Relaxed structures: Cmcm ZrSi2(001) on P6/mmm SrAg5(10-10)

2 cells of ZrSi2(001) on 2 of SrAg5(10-10), with [1-10] along [1-213]; the film is strained by −0.4% and −4.6% in the plane and +1.4% along its normal. The learned potential PET-MAD placed the film on the substrate, for up to three pairs of terminations. DFT then relaxed up to 6 Å on each side of the interface, with the rest of the substrate held and the rest of the film rigid, and the same atoms of each slab alone.

The interface (30 Ag, 28 Si, 6 Sr and 14 Zr atoms), relaxed in r2SCAN+rVV10:
78
Lattice="4.548 5.6969 0 -4.548 5.6969 0 0 0 40.32" pbc="T T F"
Sr 0 2.85 7.218
Ag -2.279 5.698 7.158
Ag 2.269 5.698 7.158
Sr 0 8.547 7.218
Ag -0.006 5.7 8.79
Ag 4.542 5.7 8.79
Ag -2.275 4.264 9.582
Ag 2.273 4.263 9.582
Ag -2.276 7.126 9.582
Ag 2.272 7.126 9.582
Ag -0.002 2.848 10.427
Ag -0.002 8.545 10.427
Sr 0 0 12.044
Ag -2.274 2.848 12.044
Ag 2.274 2.848 12.044
Sr 0 5.697 12.044
Ag 0 2.848 13.689
Ag 0 8.545 13.689
Ag -2.274 4.273 14.511
Ag 2.274 4.273 14.511
Ag -2.274 7.121 14.511
Ag 2.274 7.121 14.511
Ag 0 0 15.333
Ag 0 5.697 15.333
Sr 0.001 2.865 16.829
Ag -2.315 5.548 16.938
Ag 2.291 5.767 17.027
Sr 0.094 8.56 17.072
Ag -0.024 5.575 18.574
Ag 4.493 5.718 18.728
Ag -2.158 7.223 19.053
Ag 2.137 4.237 19.435
Ag -2.243 4.35 19.533
Ag 2 7.137 19.702
Ag -0.052 2.609 19.853
Ag -0.048 9.176 20.568
Zr -0.177 4.629 21.936
Si 2.629 4.599 21.892
Si 0.41 7.213 21.89
Zr -2.455 7.478 21.932
Si -0.739 1.882 22.108
Si -2.948 4.815 22.067
Si -1.867 3.371 23.736
Si 1.514 3.614 23.76
Si -4.122 6.209 23.757
Zr 2.128 6.372 23.837
Si -0.795 6.458 23.777
Zr -0.143 9.209 23.793
Si 2.716 4.511 25.648
Zr -0.201 4.603 25.643
Si -0.734 1.914 25.661
Si -3.011 4.752 25.654
Zr -2.479 7.45 25.654
Si 0.427 7.37 25.653
Si 0.397 0.518 27.509
Si -1.877 3.366 27.509
Si 1.494 3.607 27.512
Zr 2.15 6.378 27.512
Si -0.78 6.456 27.512
Zr -0.125 9.226 27.512
Si -0.736 1.904 29.332
Zr -0.22 4.589 29.342
Si -3.01 4.752 29.332
Zr -2.494 7.437 29.342
Si 2.726 4.524 29.366
Si 0.452 7.372 29.366
Si 1.506 3.621 31.227
Zr 2.142 6.375 31.24
Si -0.768 6.47 31.227
Zr -0.132 9.223 31.24
Si 0.417 0.524 31.258
Si -1.857 3.373 31.258
Si -0.702 1.923 32.951
Zr -0.201 4.615 33.034
Si -2.976 4.772 32.951
Zr -2.475 7.463 33.034
Si 2.564 4.447 33.193
Si 0.29 7.296 33.193

The slab of P6/mmm SrAg5(10-10) alone (30 Ag and 6 Sr atoms), relaxed in r2SCAN+rVV10:
36
Lattice="4.548 5.6969 0 -4.548 5.6969 0 0 0 25.92" pbc="T T F"
Ag -2.279 5.698 6.505
Ag 2.269 5.698 6.505
Sr 0 2.85 6.565
Sr 0 8.547 6.565
Ag -0.006 5.7 8.137
Ag 4.542 5.7 8.137
Ag -2.275 4.264 8.928
Ag 2.273 4.263 8.928
Ag -2.276 7.126 8.928
Ag 2.272 7.126 8.928
Ag -0.002 2.848 9.773
Ag -0.002 8.545 9.773
Sr 0 0 11.39
Ag -2.274 2.848 11.39
Ag 2.274 2.848 11.39
Sr 0 5.697 11.39
Ag 0 2.848 13.035
Ag 0 8.545 13.035
Ag -2.274 4.273 13.857
Ag 2.274 4.273 13.857
Ag -2.274 7.121 13.857
Ag 2.274 7.121 13.857
Ag 0 0 14.68
Ag 0 5.697 14.68
Sr 0.001 2.848 16.317
Ag -2.273 5.697 16.325
Ag 2.274 5.697 16.325
Sr 0.001 8.545 16.317
Ag 0.001 0 18.066
Ag 0.001 5.697 18.066
Ag -2.273 4.235 18.7
Ag 2.275 4.235 18.7
Ag -2.273 7.158 18.7
Ag 2.275 7.158 18.7
Ag 0.001 2.848 19.401
Ag 0.001 8.545 19.401

The strained slab of Cmcm ZrSi2(001) alone (28 Si and 14 Zr atoms), relaxed in r2SCAN+rVV10:
42
Lattice="4.548 5.6969 0 -4.548 5.6969 0 0 0 25.6" pbc="T T F"
Si 2.543 4.431 7.139
Si 0.268 7.279 7.139
Si -0.739 1.896 7.332
Zr -0.206 4.611 7.271
Si -3.013 4.744 7.332
Zr -2.481 7.46 7.271
Si 0.396 0.505 9.01
Si -1.879 3.354 9.01
Si 1.461 3.598 9.079
Si -0.814 6.446 9.079
Zr 2.082 6.356 9.064
Zr -0.191 9.204 9.064
Si -0.772 1.9 10.934
Si 2.676 4.516 10.931
Si -3.046 4.749 10.934
Si 0.402 7.364 10.931
Zr -0.236 4.6 10.951
Zr -2.51 7.448 10.951
Si 0.365 0.518 12.799
Si -1.909 3.366 12.799
Si 1.462 3.607 12.801
Zr 2.117 6.378 12.802
Si -0.812 6.456 12.801
Zr -0.157 9.226 12.802
Si -0.769 1.904 14.622
Zr -0.253 4.589 14.632
Si -3.043 4.753 14.622
Zr -2.527 7.438 14.632
Si 2.693 4.524 14.655
Si 0.419 7.372 14.655
Si 0.384 0.524 16.548
Si -1.89 3.373 16.548
Si 1.474 3.622 16.516
Zr 2.109 6.375 16.529
Si -0.8 6.47 16.516
Zr -0.165 9.223 16.529
Si -0.735 1.923 18.24
Si -3.009 4.772 18.24
Zr -0.234 4.615 18.323
Zr -2.508 7.464 18.323
Si 2.532 4.447 18.483
Si 0.257 7.296 18.483

The interface (30 Ag, 28 Si, 6 Sr and 14 Zr atoms), relaxed in r2SCAN+rVV10:
78
Lattice="4.548 5.6969 0 -4.548 5.6969 0 0 0 40.32" pbc="T T F"
Ag -0.005 5.698 6.938
Ag 4.543 5.698 6.938
Ag -2.278 4.315 7.674
Ag 2.271 4.315 7.674
Ag -2.278 7.083 7.673
Ag 2.271 7.083 7.673
Ag -0.004 2.851 8.29
Ag -0.004 8.548 8.29
Ag -2.275 2.85 10.054
Ag 2.273 2.85 10.054
Sr -0.003 5.698 10.056
Sr 4.545 5.698 10.056
Ag 0 2.848 11.675
Ag 0 8.545 11.675
Ag -2.274 4.273 12.498
Ag 2.274 4.273 12.498
Ag -2.274 7.121 12.498
Ag 2.274 7.121 12.498
Ag 0 0 13.32
Ag 0 5.697 13.32
Sr 0 2.848 14.965
Ag -2.274 5.697 14.965
Ag 2.274 5.697 14.965
Sr 0 8.545 14.965
Ag 0.009 5.67 16.447
Ag 0.01 0.037 16.573
Ag -2.197 7.161 17.387
Ag 2.233 7.208 17.372
Ag 2.327 4.311 17.502
Ag -2.294 4.34 17.568
Ag -0.009 2.869 18.111
Ag 0.055 8.657 18.44
Sr 0.114 5.626 19.46
Sr -0.118 0.299 19.793
Ag -2.299 8.379 19.922
Ag -2.405 3.352 20.47
Si 2.392 7.022 22.039
Si 0.192 9.896 22.131
Zr 1.923 4.368 22.267
Si -0.872 4.578 22.255
Zr -0.394 7.274 22.26
Si -3.139 7.41 22.291
Zr -0.323 0.444 23.972
Si 0.223 3.139 23.965
Zr -2.586 3.277 24.009
Si -2.044 5.966 23.978
Si 1.328 6.237 24.02
Si -0.941 9.081 24.046
Zr 1.896 4.369 25.881
Si -0.916 4.521 25.873
Si 2.557 7.143 25.864
Zr -0.377 7.215 25.881
Si -3.193 7.374 25.862
Si 0.286 10 25.869
Zr -0.296 0.449 27.733
Si 0.226 3.134 27.73
Zr -2.57 3.297 27.733
Si -2.049 5.983 27.73
Si 1.323 6.224 27.732
Si -0.952 9.072 27.732
Zr 1.882 4.357 29.562
Si -0.908 4.52 29.553
Si 2.554 7.14 29.586
Zr -0.392 7.205 29.562
Si -3.182 7.369 29.553
Si 0.28 9.989 29.586
Si 1.335 6.238 31.447
Si -0.94 9.086 31.447
Zr -0.304 0.446 31.46
Si 0.245 3.14 31.479
Zr -2.578 3.294 31.46
Si -2.029 5.989 31.479
Si -0.874 4.54 33.171
Si -3.148 7.388 33.171
Zr 1.901 4.383 33.254
Zr -0.373 7.231 33.254
Si 2.392 7.064 33.414
Si 0.118 9.912 33.414

The slab of P6/mmm SrAg5(10-10) alone (30 Ag and 6 Sr atoms), relaxed in r2SCAN+rVV10:
36
Lattice="4.548 5.6969 0 -4.548 5.6969 0 0 0 26.88" pbc="T T F"
Ag -0.005 5.698 6.98
Ag 4.543 5.698 6.98
Ag -2.278 4.315 7.716
Ag 2.271 4.315 7.716
Ag -2.278 7.083 7.715
Ag 2.271 7.083 7.715
Ag -0.004 2.851 8.331
Ag -0.004 8.548 8.331
Ag -2.275 2.85 10.095
Ag 2.273 2.85 10.095
Sr -0.003 5.698 10.098
Sr 4.545 5.698 10.098
Ag 0 2.848 11.717
Ag 0 8.545 11.717
Ag -2.274 4.273 12.539
Ag 2.274 4.273 12.539
Ag -2.274 7.121 12.539
Ag 2.274 7.121 12.539
Ag 0 0 13.361
Ag 0 5.697 13.361
Sr 0 2.848 15.006
Ag -2.274 5.697 15.006
Ag 2.274 5.697 15.006
Sr 0 8.545 15.006
Ag 0 0 16.623
Ag 0 5.695 16.625
Ag -2.275 4.293 17.48
Ag 2.276 4.292 17.478
Ag -2.274 7.092 17.485
Ag 2.274 7.092 17.484
Ag 0 2.843 18.255
Ag 0 8.537 18.259
Ag -2.272 2.853 19.899
Ag 2.273 2.853 19.898
Sr 0.002 5.687 19.871
Sr 0.003 11.389 19.868
